Relaxed surfaces of Y4BiS2 (Cmcm)

Miller indices refer to the conventional cell with roughly a = 4.1 Å, b = 13.0 Å, c = 13.4 Å. A slab's termination, or an adsorbate's site, needn't be the most stable one. Unless it was free, the lattice is the bulk crystal's, which may come from another functional.

A (130) slab (8 Bi, 16 S and 32 Y atoms), relaxed in r2SCAN+rVV10:
56
Lattice="8.8807 0 0 0 13.3226 0 0 0 26.1338" pbc="T T F"
Bi 8.213 9.992 7.43
Y 2.331 9.992 7.934
S 2.999 7.41 8.228
Y 5.653 8.263 8.217
Y 5.653 11.721 8.217
S 2.999 12.574 8.228
S 6.612 0.823 8.771
S 6.612 5.838 8.771
Y 0.365 6.73 8.832
Y 0.365 13.254 8.832
Bi 1.394 3.331 9.158
Y 4.012 1.502 9.341
Y 4.012 5.159 9.341
Y 7.173 3.331 9.54
Y 8.65 9.992 10.638
Bi 5.546 9.992 10.738
Y 2.917 8.165 10.961
Y 2.917 11.819 10.961
S 0.289 7.46 11.387
S 0.289 12.524 11.387
Y 6.544 6.666 11.528
Y 6.544 13.318 11.528
S 3.918 0.774 11.951
S 3.918 5.887 11.951
Y 1.32 1.551 12.115
Y 1.32 5.11 12.115
Y 4.579 3.331 12.381
Bi 7.644 3.331 12.571
Bi 2.666 9.992 13.563
Y 5.73 9.992 13.753
Y 0.109 8.212 14.019
Y 0.109 11.772 14.019
S 6.392 7.436 14.183
S 6.392 12.548 14.183
Y 3.765 0.005 14.606
Y 3.765 6.657 14.606
S 1.139 0.799 14.747
S 1.139 5.862 14.747
Y 7.393 1.503 15.173
Y 7.393 5.158 15.173
Bi 4.763 3.331 15.396
Y 1.659 3.331 15.496
Y 3.136 9.992 16.594
Y 6.298 8.163 16.792
Y 6.298 11.821 16.792
Bi 0.035 9.992 16.976
Y 1.064 0.068 17.302
Y 1.064 6.593 17.302
S 3.698 7.484 17.363
S 3.698 12.5 17.363
S 7.311 0.749 17.906
Y 4.657 1.602 17.917
Y 4.657 5.06 17.917
S 7.311 5.912 17.906
Y 7.979 3.331 18.2
Bi 2.097 3.331 18.704

A (023) slab (12 Bi, 24 S and 48 Y atoms), relaxed in r2SCAN+rVV10:
84
Lattice="4.0726 0 0 0 46.9648 0 0 0 26.2709" pbc="T T F"
Y 0 23.282 8.038
Y 2.036 26.191 8.079
Y 0 43.106 8.147
Y 2.036 46.378 8.143
Y 0 2.503 8.166
Y 2.036 30.572 8.717
S 0 32.372 8.757
Y 0 6.871 8.935
S 2.036 8.671 9.021
S 0 20.823 9.151
Bi 0 28.201 9.329
S 0 36.073 9.322
Bi 2.036 4.475 9.473
Y 2.036 34.121 9.598
S 2.036 44.094 9.583
S 2.036 24.086 9.671
Bi 0 40.274 9.706
S 0 0.431 9.752
S 2.036 12.286 9.768
Y 2.036 37.9 9.836
Bi 2.036 16.417 9.908
Y 0 10.374 9.968
Y 0 14.131 10.202
Y 0 18.551 10.718
Y 2.036 21.662 10.719
Y 0 25.28 11.12
Y 0 45.114 11.067
Y 2.036 1.602 11.232
Y 2.036 42.038 11.266
Y 0 31.61 11.469
Y 2.036 7.867 11.711
Y 2.036 28.494 11.711
Y 0 4.734 11.869
Y 0 35.827 12.072
Y 2.036 12.125 12.536
S 2.036 37.645 12.481
Bi 2.036 33.554 12.799
S 0 14 12.888
S 2.036 26.061 12.866
S 0 2.29 13.025
Bi 0 9.764 13.13
Y 2.036 15.924 13.135
Bi 0 22.084 13.14
Y 0 39.406 13.135
S 0 29.557 13.246
S 2.036 5.787 13.405
S 0 17.848 13.383
Bi 2.036 45.258 13.471
Y 2.036 19.723 13.735
S 2.036 41.167 13.79
Y 0 42.986 14.198
Y 0 27.114 14.402
Y 2.036 3.354 14.56
Y 2.036 23.981 14.56
Y 0 0.238 14.802
Y 2.036 30.246 15.039
Y 2.036 36.775 15.004
Y 0 6.568 15.151
Y 0 33.699 15.203
Y 2.036 10.186 15.551
Y 0 13.297 15.553
Y 0 17.717 16.069
Y 0 21.474 16.303
Bi 2.036 15.431 16.363
Y 2.036 40.912 16.434
S 2.036 19.562 16.502
S 0 31.417 16.519
S 2.036 7.762 16.6
Bi 0 38.538 16.565
S 2.036 34.719 16.688
Y 2.036 44.692 16.673
Bi 2.036 27.372 16.798
Bi 0 3.647 16.942
S 0 42.739 16.949
S 0 11.025 17.12
S 2.036 23.177 17.25
Y 0 24.976 17.336
S 0 46.441 17.514
Y 2.036 1.276 17.554
Y 0 29.345 18.105
Y 2.036 32.434 18.128
Y 0 35.706 18.124
Y 2.036 5.657 18.192
Y 0 8.565 18.233

A (001) slab (4 Bi, 8 S and 16 Y atoms), relaxed in r2SCAN+rVV10:
28
Lattice="4.0726 0 0 0 12.8915 0 0 0 28.6226" pbc="T T F"
Y 2.036 0.877 7.737
Bi 0 11.542 7.907
Y 0 3.432 9.397
Y 2.036 9.778 9.416
S 0 8.003 10.045
S 2.036 1.747 10.227
Y 0 12.885 10.902
Y 2.036 6.57 11.313
S 2.036 11.149 11.712
S 0 4.752 11.762
Y 0 9.438 12.442
Y 2.036 3.099 12.501
Bi 0 1.439 14.288
Y 0 5.525 14.347
Bi 2.036 7.885 14.335
Y 2.036 11.971 14.276
Y 0 9.545 16.122
Y 2.036 2.993 16.181
S 0 4.704 16.911
S 2.036 11.198 16.861
Y 0 0.125 17.31
Y 2.036 6.439 17.721
S 0 8.193 18.396
S 2.036 1.557 18.578
Y 0 3.332 19.207
Y 2.036 9.877 19.226
Bi 2.036 5.097 20.716
Y 0 7.323 20.886

A (012) slab (8 Bi, 16 S and 32 Y atoms), relaxed in r2SCAN+rVV10:
56
Lattice="4.0726 0 0 0 29.0217 0 0 0 27.1387" pbc="T T F"
S 0 4.116 7.798
Y 0 14.808 8.754
S 2.036 20.983 8.776
Bi 2.036 28.835 8.769
S 2.036 24.685 8.942
Y 0 19.199 8.951
Y 2.036 5.124 9.09
Y 2.036 11.791 9.104
Y 0 26.58 9.189
Y 0 1.991 9.414
Y 0 8.405 9.389
Y 0 22.807 9.444
Bi 2.036 16.913 9.822
S 0 12.944 10.59
S 2.036 9.616 10.709
Bi 0 5.672 11.626
Y 2.036 20.573 11.562
Y 2.036 24.836 11.698
S 0 26.713 11.849
Y 2.036 14.285 11.913
Y 2.036 28.607 12.039
S 0 1.507 12.125
Y 0 10.78 12.094
Y 0 17.507 12.156
Y 2.036 3.362 12.307
Y 2.036 7.756 12.64
Bi 0 22.656 12.692
S 0 15.22 13.586
S 2.036 18.75 13.553
Bi 2.036 11.313 14.447
Y 0 26.213 14.499
Y 0 1.586 14.832
S 2.036 3.441 15.014
Y 2.036 16.462 14.983
Y 2.036 23.189 15.045
Y 0 5.362 15.1
Y 0 19.685 15.226
S 2.036 7.256 15.29
Y 0 9.134 15.441
Bi 2.036 28.298 15.512
Y 0 13.396 15.577
S 0 24.354 16.429
S 2.036 21.025 16.548
Bi 0 17.057 17.316
Y 2.036 2.957 17.725
Y 2.036 11.162 17.695
Y 2.036 25.564 17.749
Y 2.036 7.389 17.95
Y 0 22.179 18.035
Y 0 28.846 18.048
S 0 9.284 18.197
Y 2.036 14.77 18.188
Bi 0 5.134 18.37
S 0 12.986 18.362
Y 2.036 19.161 18.385
S 2.036 0.831 19.34
